Relaxed structures from a DFT study of Li on Mo's site at the top of the slip by 1/2[11-1] on (112) in Mo (Im-3m)

They can include metastable forms and reference structures, such as a clean host or a free molecule. Learned potentials proposed many of the starting structures, and made any amorphous part.

A guest at one site (LiMo101), relaxed in r2SCAN with the slip held:
102
Lattice="0 -8.9119 0 8.1861 4.4559 0 0.6458 -2.228 22.0509" pbc="T T T"
Mo 3.638 -6.684 0.548
Mo 0.91 -2.228 0.549
Mo 3.637 -2.229 0.549
Mo 6.366 -2.228 0.547
Mo 6.369 2.23 0.548
Mo 0.909 -6.684 0.55
Mo 1.819 -4.456 1.837
Mo 4.55 -4.457 1.839
Mo 7.274 -4.456 1.837
Mo 1.821 -0.001 1.842
Mo 4.547 0.001 1.836
Mo 7.277 0.001 1.839
Mo 2.728 -6.685 3.129
Mo 2.73 -2.228 3.129
Mo 5.457 -2.225 3.129
Mo 8.186 -2.228 3.125
Mo 5.456 2.225 3.13
Mo 8.186 2.229 3.125
Mo 0.906 -8.912 4.412
Mo 0.911 -4.456 4.422
Mo 3.637 -4.455 4.408
Mo 6.371 -4.456 4.422
Mo 3.635 0 4.419
Mo 6.369 0 4.417
Mo 1.818 -6.68 5.706
Mo 4.548 -6.682 5.702
Mo 1.817 -2.232 5.706
Mo 4.549 -2.23 5.704
Mo 7.277 -2.235 5.701
Mo 7.278 2.235 5.702
Mo 2.735 -4.456 6.98
Mo 5.432 -4.456 6.973
Mo 8.206 -4.455 6.999
Mo 2.728 0 6.977
Mo 5.458 0 6.972
Mo 8.186 0 6.974
Mo 0.917 -6.662 8.286
Mo 3.62 -6.719 8.286
Mo 0.92 -2.249 8.285
Mo 3.618 -2.193 8.283
Mo 6.377 -2.234 8.253
Mo 6.377 2.232 8.25
Li 1.803 -8.911 9.475
Mo 1.845 -4.456 9.533
Mo 4.565 -4.456 9.546
Mo 7.222 -4.461 9.52
Mo 4.614 0.004 9.512
Mo 7.237 0 9.545
Mo 1.549 -6.722 10.99
Mo 4.278 -6.659 11.049
Mo 4.274 -2.252 11.047
Mo 1.537 -2.191 10.988
Mo 7.034 -2.246 11.026
Mo 7.033 2.246 11.03
Mo 2.453 -8.911 12.279
Mo 2.469 -4.456 12.31
Mo 5.193 -4.455 12.323
Mo 7.921 -4.455 12.324
Mo 5.179 -0.002 12.288
Mo 7.947 0 12.297
Mo 0.648 -6.683 13.591
Mo 3.372 -6.686 13.597
Mo 6.103 -6.69 13.601
Mo 0.648 -2.23 13.593
Mo 3.371 -2.225 13.595
Mo 6.104 -2.221 13.599
Mo 1.555 -8.911 14.867
Mo 1.557 -4.456 14.867
Mo 4.286 -4.456 14.869
Mo 7.013 -4.455 14.877
Mo 4.281 0 14.855
Mo 7.012 0 14.861
Mo 2.464 -6.683 16.157
Mo 5.193 -6.685 16.157
Mo 2.465 -2.228 16.156
Mo 5.192 -2.227 16.156
Mo 7.923 -2.227 16.158
Mo 7.923 2.227 16.158
Mo 0.647 -8.912 17.448
Mo 3.374 -8.912 17.446
Mo 0.644 -4.455 17.443
Mo 3.375 -4.456 17.445
Mo 6.104 -4.456 17.449
Mo 6.103 -0.001 17.446
Mo 1.554 -6.683 18.736
Mo 4.285 -6.685 18.735
Mo 7.013 -6.684 18.738
Mo 1.555 -2.228 18.736
Mo 4.285 -2.228 18.737
Mo 7.013 -2.227 18.737
Mo 2.466 -8.911 20.024
Mo 2.465 -4.455 20.025
Mo 5.192 -4.456 20.023
Mo 7.923 -4.456 20.025
Mo 5.194 0 20.024
Mo 7.921 0 20.025
Mo 0.646 -6.684 21.311
Mo 3.374 -6.684 21.311
Mo 6.102 -6.684 21.31
Mo 0.648 -2.227 21.314
Mo 3.373 -2.228 21.311
Mo 6.104 -2.228 21.314

A guest at one site (LiMo101), relaxed in r2SCAN with the slip held:
102
Lattice="0 -8.9119 0 8.1861 4.4559 0 0.6458 -2.228 22.0509" pbc="T T T"
Mo 3.64 -6.684 0.546
Mo 0.907 -2.228 0.548
Mo 3.639 -2.227 0.549
Mo 6.363 -2.228 0.546
Mo 0.912 -6.685 0.552
Mo 6.369 2.229 0.55
Mo 1.821 -4.456 1.838
Mo 4.545 -4.46 1.835
Mo 7.278 -4.455 1.835
Mo 1.821 0 1.839
Mo 4.545 0.004 1.836
Mo 7.278 0 1.835
Mo 2.721 -6.684 3.135
Mo 2.729 -2.228 3.122
Mo 5.466 -2.228 3.131
Mo 8.181 -2.228 3.115
Mo 5.457 2.228 3.129
Mo 8.189 2.228 3.132
Mo 0.907 -8.918 4.414
Mo 3.643 -4.451 4.408
Mo 0.907 -4.449 4.414
Mo 6.365 -4.448 4.408
Mo 3.643 -0.007 4.409
Mo 6.364 -0.006 4.408
Mo 1.819 -6.684 5.673
Mo 4.548 -6.684 5.698
Mo 1.827 -2.228 5.701
Mo 4.532 -2.228 5.699
Mo 7.3 -2.228 5.729
Mo 7.262 2.229 5.701
Mo 2.722 -4.486 6.977
Mo 5.463 -4.452 6.963
Mo 8.188 -4.469 6.972
Mo 2.722 0.03 6.976
Mo 5.463 -0.004 6.963
Mo 8.187 0.013 6.969
Li 0.921 -6.685 8.25
Mo 6.339 -2.228 8.248
Mo 3.651 -6.682 8.261
Mo 0.909 -2.228 8.254
Mo 3.652 -2.228 8.253
Mo 6.358 2.227 8.259
Mo 4.526 -4.456 9.543
Mo 7.277 -4.416 9.5
Mo 4.527 -0.001 9.542
Mo 7.27 -0.042 9.505
Mo 1.849 -8.95 9.553
Mo 1.838 -4.416 9.551
Mo 1.569 -6.68 10.962
Mo 4.294 -6.686 11.042
Mo 4.264 -2.228 11.034
Mo 6.994 -2.231 11.046
Mo 7.037 2.229 11.011
Mo 1.546 -2.228 11.058
Mo 2.458 -8.903 12.308
Mo 2.461 -4.467 12.306
Mo 5.194 -4.463 12.325
Mo 7.925 -4.449 12.309
Mo 5.198 0.007 12.325
Mo 7.925 -0.006 12.309
Mo 0.649 -6.684 13.593
Mo 3.37 -6.685 13.589
Mo 6.112 -6.683 13.596
Mo 0.646 -2.229 13.606
Mo 3.372 -2.228 13.604
Mo 6.098 -2.227 13.602
Mo 1.554 -8.908 14.871
Mo 1.553 -4.459 14.871
Mo 4.285 -4.457 14.873
Mo 7.015 -4.456 14.875
Mo 4.284 0.002 14.871
Mo 7.014 -0.003 14.877
Mo 2.465 -6.683 16.159
Mo 5.193 -6.685 16.158
Mo 2.465 -2.227 16.159
Mo 5.193 -2.23 16.159
Mo 7.923 -2.227 16.156
Mo 7.922 2.228 16.16
Mo 0.646 -8.912 17.45
Mo 3.374 -4.457 17.45
Mo 6.103 0 17.449
Mo 3.375 -8.912 17.451
Mo 0.646 -4.456 17.451
Mo 6.103 -4.455 17.45
Mo 1.555 -6.684 18.736
Mo 4.285 -6.684 18.738
Mo 7.012 -6.685 18.739
Mo 1.555 -2.228 18.736
Mo 4.285 -2.228 18.738
Mo 7.013 -2.227 18.74
Mo 2.465 -8.911 20.024
Mo 2.465 -4.456 20.026
Mo 5.192 -4.457 20.024
Mo 7.925 -4.456 20.027
Mo 5.192 0 20.029
Mo 7.923 0 20.026
Mo 0.646 -6.685 21.314
Mo 3.373 -6.684 21.31
Mo 6.106 -6.683 21.31
Mo 0.646 -2.227 21.313
Mo 3.372 -2.229 21.31
Mo 6.104 -2.228 21.31

A guest at one site (LiMo101), relaxed in r2SCAN with the slip held:
102
Lattice="0 -8.9119 0 8.1861 4.4559 0 0.6458 -2.228 22.0509" pbc="T T T"
Mo 0.91 -6.685 0.549
Mo 0.911 -2.227 0.549
Mo 6.364 -2.224 0.549
Mo 6.365 2.225 0.549
Mo 3.64 -6.684 0.553
Mo 3.639 -2.228 0.553
Mo 1.819 -4.456 1.842
Mo 4.55 -4.457 1.835
Mo 7.283 -4.456 1.845
Mo 1.815 0.001 1.83
Mo 4.542 0 1.848
Mo 7.277 0 1.845
Mo 2.728 -6.679 3.126
Mo 2.728 -2.233 3.125
Mo 5.463 -2.234 3.122
Mo 8.182 -2.234 3.118
Mo 5.462 2.234 3.122
Mo 8.182 2.235 3.118
Mo 0.924 -8.913 4.442
Mo 0.905 -4.455 4.415
Mo 3.647 -4.456 4.41
Mo 6.345 -4.455 4.415
Mo 3.639 0 4.385
Mo 6.369 0 4.413
Mo 1.818 -6.656 5.684
Mo 4.54 -6.714 5.712
Mo 1.821 -2.254 5.685
Mo 4.537 -2.199 5.71
Mo 7.286 -2.232 5.693
Mo 7.285 2.231 5.692
Li 2.727 -0.001 6.944
Mo 2.731 -4.455 6.971
Mo 5.463 -4.456 6.972
Mo 8.163 -4.456 6.954
Mo 5.482 0 6.966
Mo 8.179 0 6.975
Mo 0.924 -6.712 8.229
Mo 0.917 -2.199 8.229
Mo 3.63 -6.675 8.265
Mo 3.636 -2.237 8.269
Mo 6.36 -2.223 8.26
Mo 6.363 2.223 8.261
Mo 1.81 -8.914 9.523
Mo 1.821 -4.453 9.532
Mo 4.568 -4.459 9.529
Mo 7.296 -4.452 9.536
Mo 4.497 -0.001 9.478
Mo 7.295 -0.001 9.534
Mo 1.552 -6.696 11.026
Mo 4.293 -6.698 11.032
Mo 1.562 -2.218 11.027
Mo 4.287 -2.216 11.032
Mo 7.009 -2.229 11.041
Mo 7.001 2.233 11.04
Mo 2.458 -8.912 12.311
Mo 2.47 -4.457 12.306
Mo 5.191 -4.455 12.318
Mo 7.922 -4.456 12.317
Mo 5.19 0.002 12.303
Mo 7.93 -0.001 12.31
Mo 0.646 -6.683 13.604
Mo 3.374 -6.685 13.597
Mo 6.104 -6.687 13.606
Mo 0.645 -2.23 13.602
Mo 3.376 -2.226 13.598
Mo 6.102 -2.226 13.604
Mo 1.556 -8.912 14.873
Mo 1.558 -4.455 14.873
Mo 4.286 -4.456 14.874
Mo 7.011 -4.457 14.873
Mo 4.283 0 14.875
Mo 7.012 0 14.871
Mo 2.464 -6.683 16.162
Mo 5.193 -6.684 16.161
Mo 2.463 -2.229 16.162
Mo 5.194 -2.227 16.163
Mo 7.924 -2.229 16.162
Mo 7.924 2.228 16.164
Mo 0.645 -8.911 17.453
Mo 3.374 -8.911 17.452
Mo 0.645 -4.457 17.45
Mo 3.375 -4.456 17.45
Mo 6.103 -4.456 17.451
Mo 6.105 -0.001 17.451
Mo 1.555 -6.684 18.739
Mo 4.285 -6.684 18.74
Mo 7.012 -6.685 18.739
Mo 1.557 -2.228 18.741
Mo 4.284 -2.228 18.738
Mo 7.011 -2.227 18.742
Mo 2.465 -8.913 20.028
Mo 2.465 -4.455 20.026
Mo 5.192 -4.457 20.025
Mo 7.923 -4.457 20.026
Mo 5.192 0.001 20.027
Mo 7.924 0.001 20.026
Mo 0.647 -6.683 21.314
Mo 3.373 -6.683 21.314
Mo 6.103 -6.683 21.315
Mo 0.642 -2.228 21.313
Mo 3.376 -2.228 21.319
Mo 6.105 -2.229 21.312

A guest at one site (LiMo101), relaxed in r2SCAN with the slip held:
102
Lattice="0 -8.9119 0 8.1861 4.4559 0 0.6458 -2.228 22.0509" pbc="T T T"
Li 0.911 -6.682 0.543
Mo 3.659 -6.684 0.547
Mo 0.909 -2.228 0.544
Mo 3.65 -2.229 0.538
Mo 6.346 -2.228 0.541
Mo 6.354 2.228 0.552
Mo 4.536 -4.457 1.835
Mo 1.819 -4.433 1.835
Mo 7.287 -4.424 1.812
Mo 1.82 -0.024 1.835
Mo 4.536 0.002 1.834
Mo 7.289 -0.032 1.813
Mo 2.707 -6.684 3.083
Mo 2.732 -2.227 3.11
Mo 5.455 -2.228 3.112
Mo 8.191 -2.228 3.13
Mo 5.479 2.228 3.113
Mo 8.18 2.227 3.117
Mo 0.91 -8.917 4.401
Mo 0.911 -4.451 4.401
Mo 3.642 -4.462 4.405
Mo 6.363 -4.46 4.403
Mo 3.642 0.006 4.406
Mo 6.362 0.005 4.402
Mo 1.824 -6.684 5.693
Mo 4.541 -6.684 5.681
Mo 1.82 -2.228 5.683
Mo 4.547 -2.228 5.681
Mo 7.278 -2.228 5.677
Mo 7.276 2.228 5.691
Mo 2.728 -4.457 6.961
Mo 5.459 -4.452 6.96
Mo 8.185 -4.455 6.957
Mo 2.728 0.001 6.963
Mo 5.459 -0.004 6.961
Mo 8.186 -0.001 6.956
Mo 0.907 -6.684 8.243
Mo 3.646 -6.683 8.249
Mo 6.366 2.227 8.246
Mo 0.909 -2.228 8.251
Mo 3.636 -2.228 8.251
Mo 6.366 -2.228 8.253
Mo 1.819 -8.908 9.528
Mo 1.818 -4.458 9.531
Mo 4.547 -4.456 9.531
Mo 7.276 -4.456 9.535
Mo 4.55 -0.002 9.537
Mo 7.277 0.001 9.533
Mo 1.553 -6.683 11.038
Mo 4.279 -6.68 11.039
Mo 1.56 -2.227 11.036
Mo 4.287 -2.231 11.037
Mo 7.009 -2.227 11.04
Mo 7.016 2.225 11.038
Mo 2.466 -8.913 12.313
Mo 2.463 -4.454 12.32
Mo 5.194 -4.456 12.318
Mo 7.925 -4.457 12.318
Mo 5.19 0 12.322
Mo 7.924 0.001 12.319
Mo 0.646 -6.685 13.609
Mo 3.374 -6.683 13.606
Mo 6.104 -6.683 13.605
Mo 0.645 -2.226 13.609
Mo 3.374 -2.229 13.607
Mo 6.104 -2.228 13.606
Mo 1.559 -8.912 14.883
Mo 1.554 -4.456 14.88
Mo 4.286 -4.456 14.881
Mo 7.009 -4.456 14.881
Mo 4.285 0 14.877
Mo 7.012 0 14.88
Mo 2.467 -6.684 16.171
Mo 5.191 -6.688 16.168
Mo 2.466 -2.228 16.171
Mo 5.19 -2.225 16.169
Mo 7.924 -2.23 16.167
Mo 7.924 2.23 16.166
Mo 0.64 -8.911 17.45
Mo 3.37 -8.912 17.467
Mo 0.646 -4.455 17.463
Mo 3.375 -4.456 17.454
Mo 6.11 -4.457 17.464
Mo 6.105 0 17.464
Mo 1.555 -6.679 18.746
Mo 4.289 -6.679 18.742
Mo 7.009 -6.676 18.74
Mo 1.554 -2.233 18.746
Mo 4.289 -2.233 18.742
Mo 7.009 -2.235 18.739
Mo 2.462 -8.912 20.007
Mo 2.473 -4.455 20.028
Mo 5.174 -4.455 20.033
Mo 5.195 0 20.031
Mo 7.917 -0.001 20.037
Mo 7.941 -4.456 20.061
Mo 0.646 -6.66 21.306
Mo 3.364 -6.715 21.329
Mo 6.114 -6.684 21.308
Mo 0.648 -2.251 21.306
Mo 3.362 -2.196 21.329
Mo 6.113 -2.23 21.309

A guest at one site (LiMo101), relaxed in r2SCAN with the slip held:
102
Lattice="0 -8.9119 0 8.1861 4.4559 0 0.6458 -2.228 22.0509" pbc="T T T"
Mo 0.91 -6.709 0.549
Mo 3.627 -6.682 0.547
Mo 0.909 -2.204 0.548
Mo 3.627 -2.229 0.548
Mo 6.377 -2.195 0.525
Mo 6.379 2.196 0.526
Mo 1.8 -4.456 1.796
Mo 4.569 -4.456 1.825
Mo 7.269 -4.456 1.83
Mo 1.823 0.001 1.82
Mo 4.546 0 1.825
Mo 7.28 -0.001 1.846
Mo 2.733 -6.677 3.119
Mo 2.733 -2.235 3.119
Mo 5.453 -2.234 3.116
Mo 8.186 -2.234 3.112
Mo 5.452 2.233 3.115
Mo 8.187 2.234 3.112
Mo 0.91 -8.913 4.396
Mo 0.913 -4.456 4.408
Mo 3.632 -4.455 4.394
Mo 6.366 -4.456 4.404
Mo 3.637 -0.001 4.394
Mo 6.372 0.001 4.391
Mo 1.819 -6.682 5.689
Mo 4.55 -6.688 5.689
Mo 1.818 -2.229 5.69
Mo 4.55 -2.224 5.69
Mo 7.275 -2.228 5.686
Mo 7.275 2.228 5.686
Mo 2.733 -4.457 6.96
Mo 5.456 -4.456 6.958
Mo 8.188 -4.456 6.961
Mo 2.73 0 6.961
Mo 5.457 0 6.963
Mo 8.181 0 6.958
Mo 0.909 -6.683 8.249
Mo 0.911 -2.229 8.249
Mo 3.639 -6.682 8.255
Mo 3.637 -2.23 8.254
Mo 6.367 -2.229 8.255
Mo 6.367 2.231 8.254
Mo 1.821 -8.911 9.53
Mo 1.815 -4.456 9.531
Mo 4.544 -4.456 9.534
Mo 7.277 -4.458 9.532
Mo 4.551 0.001 9.529
Mo 7.279 0.002 9.535
Mo 1.553 -6.686 11.035
Mo 4.281 -6.685 11.041
Mo 1.555 -2.225 11.038
Mo 4.288 -2.228 11.036
Mo 7.017 -2.228 11.039
Mo 7.011 2.228 11.041
Mo 2.465 -8.915 12.316
Mo 2.465 -4.455 12.315
Mo 5.195 -4.454 12.316
Mo 7.921 -4.454 12.321
Mo 5.193 -0.001 12.316
Mo 7.923 -0.001 12.321
Mo 0.651 -6.684 13.612
Mo 3.375 -6.684 13.607
Mo 6.102 -6.684 13.609
Mo 0.644 -2.228 13.609
Mo 3.375 -2.228 13.612
Mo 6.099 -2.227 13.61
Mo 1.556 -8.912 14.884
Mo 1.557 -4.456 14.884
Mo 4.282 -4.459 14.881
Mo 7.014 -4.455 14.88
Mo 4.282 0.004 14.881
Mo 7.013 -0.002 14.881
Mo 2.46 -6.685 16.18
Mo 5.195 -6.683 16.176
Mo 2.466 -2.227 16.166
Mo 5.2 -2.229 16.177
Mo 7.918 -2.228 16.163
Mo 7.922 2.229 16.175
Mo 0.645 -8.918 17.458
Mo 3.379 -8.917 17.455
Mo 0.646 -4.45 17.458
Mo 3.379 -4.45 17.455
Mo 6.099 -4.449 17.452
Mo 6.099 -0.007 17.452
Mo 1.552 -6.683 18.724
Mo 4.286 -6.684 18.745
Mo 1.563 -2.228 18.741
Mo 4.263 -2.228 18.745
Mo 7.009 -6.685 18.75
Mo 7.032 -2.228 18.774
Mo 2.453 -8.88 20.044
Mo 2.454 -4.489 20.045
Mo 5.205 -4.454 20.022
Mo 7.923 -4.48 20.022
Mo 5.205 -0.002 20.023
Mo 7.922 0.025 20.021
Li 0.646 -6.684 21.311
Mo 3.396 -6.684 21.312
Mo 6.09 -6.683 21.318
Mo 0.646 -2.228 21.311
Mo 3.388 -2.228 21.303
Mo 6.081 -2.228 21.309
